Relaxed point defects in NdYGe2 (Pmn21)

Each is one defect in a periodic cell, named by the atoms that it adds and removes. Nearby atoms may have rearranged, and its site needn't be the most stable one. Unless it was free, the lattice is the bulk crystal's, which may come from another functional.

One Nd vacancy (Ge24Nd11Y12), relaxed in r2SCAN:
47
Lattice="0 8.1398 -5.8815 0 16.2797 0 11.986 0 0" pbc="T T T"
Nd 0 7.568 -5.206
Nd 4.002 7.566 -5.175
Nd 7.984 7.566 -5.175
Nd 3.997 15.713 -5.178
Nd 7.989 15.713 -5.178
Ge 1.994 9.89 -5.062
Ge 9.992 9.89 -5.062
Ge 1.964 18.041 -5.103
Ge 10.021 18.041 -5.103
Ge 5.993 9.915 -5.045
Ge 5.993 18.044 -5.018
Ge 5.993 5.702 -3.77
Ge 5.993 13.852 -3.756
Ge 1.992 5.733 -3.734
Ge 9.994 5.733 -3.734
Ge 1.968 13.905 -3.722
Ge 10.018 13.905 -3.722
Y 0 11.612 -3.6
Y 3.974 11.649 -3.621
Y 8.012 11.649 -3.621
Y 0 19.818 -3.627
Y 3.98 19.793 -3.626
Y 8.006 19.793 -3.626
Nd 1.969 16.83 -2.307
Nd 10.017 16.83 -2.307
Ge 0 6.355 -2.16
Nd 1.959 8.703 -2.192
Nd 5.993 8.709 -2.231
Nd 10.027 8.703 -2.192
Nd 5.993 16.843 -2.227
Ge 3.959 6.381 -2.082
Ge 8.027 6.381 -2.082
Ge 0 14.477 -2.115
Ge 3.978 14.501 -2.109
Ge 8.008 14.501 -2.109
Ge 0 2.426 -0.809
Ge 3.976 2.416 -0.815
Ge 8.01 2.416 -0.815
Ge 0 10.577 -0.787
Ge 3.987 10.571 -0.797
Ge 7.999 10.571 -0.797
Y 5.993 4.623 -0.695
Y 1.977 4.653 -0.664
Y 10.009 4.653 -0.664
Y 1.982 12.772 -0.681
Y 5.993 12.769 -0.687
Y 10.004 12.772 -0.681

One Y vacancy (Ge24Nd12Y11), relaxed in r2SCAN:
47
Lattice="0 8.1398 -5.8815 0 16.2797 0 11.986 0 0" pbc="T T T"
Nd 0 7.536 -5.209
Nd 3.98 7.569 -5.188
Nd 8.006 7.569 -5.188
Nd 0 15.72 -5.168
Nd 3.978 15.707 -5.187
Nd 8.008 15.707 -5.187
Ge 1.984 9.96 -5.087
Ge 10.002 9.96 -5.087
Ge 5.993 9.896 -5.049
Ge 5.993 18.033 -5.029
Ge 1.993 18.056 -5.049
Ge 9.993 18.056 -5.049
Ge 5.993 13.866 -3.777
Ge 1.995 5.715 -3.73
Ge 5.993 5.729 -3.749
Ge 9.991 5.715 -3.73
Ge 1.979 13.828 -3.679
Ge 10.007 13.828 -3.679
Y 4.015 11.654 -3.641
Y 7.971 11.654 -3.641
Y 0 19.796 -3.596
Y 4.009 19.792 -3.635
Y 7.977 19.792 -3.635
Nd 1.974 8.753 -2.268
Nd 10.012 8.753 -2.268
Nd 5.993 8.707 -2.235
Nd 1.984 16.85 -2.243
Nd 10.002 16.85 -2.243
Nd 5.993 16.851 -2.247
Ge 0 6.387 -2.085
Ge 3.975 6.379 -2.103
Ge 8.011 6.379 -2.103
Ge 0 14.506 -2.139
Ge 3.985 14.523 -2.119
Ge 8.001 14.523 -2.119
Ge 0 2.389 -0.809
Ge 3.987 2.409 -0.815
Ge 7.999 2.409 -0.815
Ge 3.968 10.571 -0.831
Ge 8.018 10.571 -0.831
Y 5.993 4.625 -0.705
Ge 0 10.536 -0.71
Y 1.974 12.763 -0.714
Y 5.993 12.766 -0.693
Y 10.012 12.763 -0.714
Y 1.993 4.608 -0.646
Y 9.993 4.608 -0.646

One Ge vacancy (Ge23Nd12Y12), relaxed in r2SCAN:
47
Lattice="0 8.1398 -5.8815 0 16.2797 0 11.986 0 0" pbc="T T T"
Nd 3.984 7.569 -5.18
Nd 8.002 7.569 -5.18
Nd 3.98 15.688 -5.174
Nd 8.006 15.688 -5.174
Nd 0 7.594 -5.149
Ge 5.993 9.904 -5.063
Nd 0 15.67 -5.132
Ge 1.989 18.048 -5.056
Ge 5.993 18.038 -5.06
Ge 9.997 18.048 -5.056
Ge 1.999 9.922 -5.045
Ge 9.987 9.922 -5.045
Ge 5.993 13.845 -3.774
Ge 1.996 5.722 -3.741
Ge 5.993 5.711 -3.744
Ge 9.99 5.722 -3.741
Ge 2.002 13.869 -3.682
Ge 9.984 13.869 -3.682
Y 0 11.692 -3.633
Y 3.992 11.669 -3.642
Y 7.994 11.669 -3.642
Y 0 19.791 -3.636
Y 3.99 19.787 -3.634
Y 7.996 19.787 -3.634
Nd 5.993 8.71 -2.251
Nd 1.986 8.715 -2.231
Nd 10 8.715 -2.231
Nd 2.027 16.824 -2.234
Nd 9.959 16.824 -2.234
Nd 5.993 16.855 -2.249
Ge 0 6.383 -2.088
Ge 3.994 6.373 -2.109
Ge 7.992 6.373 -2.109
Ge 4.014 14.51 -2.131
Ge 7.971 14.51 -2.131
Ge 0 2.382 -0.83
Ge 3.987 2.416 -0.814
Ge 7.999 2.416 -0.814
Ge 0 10.635 -0.83
Ge 4.001 10.568 -0.803
Ge 7.985 10.568 -0.803
Y 1.993 4.627 -0.676
Y 5.993 4.618 -0.706
Y 9.993 4.627 -0.676
Y 2.06 12.795 -0.692
Y 5.993 12.774 -0.69
Y 9.926 12.795 -0.692
